Relaxed structures: Pnma SnS(100) on R-3m GaGeTe(0001)

5 cells of SnS(100) on 6 of GaGeTe(0001), with [010] along [1-210]; the film is strained by +2.3% and −4.8% in the plane and +1.3% along its normal. The learned potential PET-MAD placed the film on the substrate, for up to three pairs of terminations. DFT then relaxed up to 6 Å on each side of the interface, with the rest of the substrate held and the rest of the film rigid, and the same atoms of each slab alone.

The interface (24 Ga, 24 Ge, 40 S, 40 Sn and 24 Te atoms), relaxed in r2SCAN+rVV10:
152
Lattice="4.0539 0 0 0 21.0645 0 0 0 57.6" pbc="T T F"
Te 0.008 0.002 7.141
Te 2.035 3.513 7.141
Te 0.008 7.024 7.141
Te 2.035 10.535 7.141
Te 0.008 14.045 7.141
Te 2.035 17.556 7.141
Ga 2.033 1.173 8.398
Ga 0.006 4.684 8.398
Ga 2.033 8.194 8.398
Ga 0.006 11.705 8.398
Ga 2.033 15.216 8.398
Ga 0.006 18.727 8.398
Ge 2.028 1.17 10.821
Ge 0.001 4.681 10.821
Ge 2.028 8.192 10.821
Ge 0.001 11.702 10.821
Ge 2.028 15.213 10.821
Ge 0.001 18.724 10.821
Ge 0 2.341 11.633
Ge 2.027 5.851 11.633
Ge 0 9.362 11.633
Ge 2.027 12.873 11.633
Ge 0 16.384 11.633
Ge 2.027 19.894 11.633
Ga 0 2.341 14.057
Ga 2.027 5.851 14.057
Ga 0 9.362 14.057
Ga 2.027 12.873 14.057
Ga 0 16.384 14.057
Ga 2.027 19.894 14.057
Te 0 0 15.317
Te 2.027 3.511 15.317
Te 0 7.021 15.317
Te 2.027 10.532 15.317
Te 0 14.043 15.317
Te 2.027 17.554 15.317
Te 0 2.341 18.883
Te 2.027 5.851 18.883
Te 0 9.362 18.883
Te 2.027 12.873 18.883
Te 0 16.384 18.883
Te 2.027 19.894 18.883
Ga 0 0 20.143
Ga 2.027 3.511 20.143
Ga 0 7.021 20.143
Ga 2.027 10.532 20.143
Ga 0 14.043 20.143
Ga 2.027 17.554 20.143
Ge 0 0 22.567
Ge 2.027 3.511 22.567
Ge 0 7.021 22.567
Ge 2.027 10.532 22.567
Ge 0 14.043 22.567
Ge 2.027 17.554 22.567
Ge 2.027 1.172 23.38
Ge 0 4.684 23.371
Ge 2.026 8.191 23.359
Ge 0 11.708 23.361
Ge 2.027 15.213 23.36
Ge 0 18.725 23.375
Ga 2.028 1.183 25.817
Ga 0.002 4.696 25.8
Ga 2.024 8.184 25.782
Ga 0.004 11.727 25.785
Ga 2.027 15.201 25.784
Ga 0.001 18.735 25.809
Te 4.05 9.376 27.012
Te 4.053 16.367 27.036
Te 0.002 2.363 27.079
Te 2.029 5.861 27.074
Te 2.032 12.875 27.065
Te 2.028 19.899 27.084
Sn 0.088 0.393 30.536
Sn 0.082 4.629 30.483
Sn 0.081 13.058 30.506
Sn 0.091 8.858 30.639
Sn 0.088 17.335 30.565
S 2.111 2.869 30.822
S 2.114 15.555 30.821
S 2.117 7.082 30.882
S 2.111 11.297 30.857
S 2.115 19.727 30.936
S 0.086 0.79 33.08
S 0.087 4.97 33.056
S 0.086 13.428 33.059
S 0.086 17.627 33.148
S 0.086 9.208 33.2
Sn 2.114 2.53 33.413
Sn 2.116 6.699 33.445
Sn 2.115 15.171 33.402
Sn 2.114 10.964 33.457
Sn 2.115 19.366 33.503
Sn 0.08 3.387 36.174
Sn 0.08 7.6 36.174
Sn 0.08 11.813 36.174
Sn 0.08 16.026 36.174
Sn 0.08 20.239 36.174
S 2.103 0.871 36.526
S 2.103 5.083 36.526
S 2.103 9.296 36.526
S 2.103 13.509 36.526
S 2.103 17.722 36.526
S 0.079 2.976 38.77
S 0.079 7.189 38.77
S 0.079 11.402 38.77
S 0.079 15.615 38.77
S 0.079 19.828 38.77
Sn 2.106 1.279 39.121
Sn 2.106 5.492 39.121
Sn 2.106 9.705 39.121
Sn 2.106 13.918 39.121
Sn 2.106 18.131 39.121
Sn 0.074 0.342 41.828
Sn 0.074 4.555 41.828
Sn 0.074 8.768 41.828
Sn 0.074 12.981 41.828
Sn 0.074 17.194 41.828
S 2.106 2.861 42.187
S 2.106 7.074 42.187
S 2.106 11.287 42.187
S 2.106 15.5 42.187
S 2.106 19.713 42.187
S 0.082 0.751 44.419
S 0.082 4.964 44.419
S 0.082 9.177 44.419
S 0.082 13.39 44.419
S 0.082 17.602 44.419
Sn 2.107 2.446 44.778
Sn 2.107 6.659 44.778
Sn 2.107 10.872 44.778
Sn 2.107 15.085 44.778
Sn 2.107 19.297 44.778
Sn 0.078 3.284 47.541
Sn 0.078 7.497 47.541
Sn 0.078 11.71 47.541
Sn 0.078 15.923 47.541
Sn 0.078 20.135 47.541
S 2.105 0.795 47.877
S 2.105 5.008 47.877
S 2.105 9.221 47.877
S 2.105 13.434 47.877
S 2.105 17.647 47.877
S 0.084 2.896 50.096
S 0.084 7.109 50.096
S 0.084 11.322 50.096
S 0.084 15.534 50.096
S 0.084 19.747 50.096
Sn 2.11 1.144 50.443
Sn 2.11 5.357 50.443
Sn 2.11 9.57 50.443
Sn 2.11 13.783 50.443
Sn 2.11 17.996 50.443

The strained slab of Pnma SnS(100) alone (40 S and 40 Sn atoms), relaxed in r2SCAN+rVV10:
80
Lattice="4.0539 0 0 0 21.0645 0 0 0 33.6" pbc="T T F"
Sn 0.1 0.44 6.842
Sn 0.1 4.654 6.843
Sn 0.101 8.867 6.842
Sn 0.1 13.08 6.841
Sn 0.1 17.293 6.84
S 2.127 2.911 7.205
S 2.128 7.125 7.205
S 2.127 11.338 7.205
S 2.127 15.55 7.204
S 2.127 19.763 7.203
S 0.101 0.801 9.399
S 0.101 5.013 9.4
S 0.101 9.225 9.399
S 0.101 13.438 9.399
S 0.101 17.652 9.398
Sn 2.128 2.535 9.767
Sn 2.129 6.747 9.767
Sn 2.129 10.959 9.766
Sn 2.129 15.172 9.766
Sn 2.129 19.386 9.765
Sn 0.109 3.372 12.501
Sn 0.109 7.585 12.501
Sn 0.109 11.798 12.501
Sn 0.109 16.011 12.501
Sn 0.109 20.224 12.501
S 2.131 0.856 12.853
S 2.131 5.069 12.853
S 2.131 9.281 12.853
S 2.131 13.494 12.853
S 2.131 17.707 12.853
S 0.108 2.961 15.097
S 0.108 7.174 15.097
S 0.108 11.387 15.097
S 0.108 15.6 15.097
S 0.108 19.813 15.097
Sn 2.135 1.264 15.448
Sn 2.135 5.477 15.448
Sn 2.135 9.69 15.448
Sn 2.135 13.903 15.448
Sn 2.135 18.116 15.448
Sn 0.103 0.327 18.155
Sn 0.103 4.54 18.155
Sn 0.103 8.753 18.155
Sn 0.103 12.966 18.155
Sn 0.103 17.179 18.155
S 2.135 2.847 18.514
S 2.135 7.059 18.514
S 2.135 11.272 18.514
S 2.135 15.485 18.514
S 2.135 19.698 18.514
S 0.111 0.736 20.745
S 0.111 4.949 20.745
S 0.111 9.162 20.745
S 0.111 13.375 20.745
S 0.111 17.588 20.745
Sn 2.136 2.431 21.105
Sn 2.136 6.644 21.105
Sn 2.136 10.857 21.105
Sn 2.136 15.07 21.105
Sn 2.136 19.283 21.105
Sn 0.107 3.269 23.867
Sn 0.107 7.482 23.867
Sn 0.107 11.695 23.867
Sn 0.107 15.908 23.867
Sn 0.107 20.121 23.867
S 2.134 0.781 24.203
S 2.134 4.993 24.203
S 2.134 9.206 24.203
S 2.134 13.419 24.203
S 2.134 17.632 24.203
S 0.113 2.881 26.422
S 0.113 7.094 26.422
S 0.113 11.307 26.422
S 0.113 15.52 26.422
S 0.113 19.733 26.422
Sn 2.139 1.129 26.769
Sn 2.139 5.342 26.769
Sn 2.139 9.555 26.769
Sn 2.139 13.768 26.769
Sn 2.139 17.981 26.769
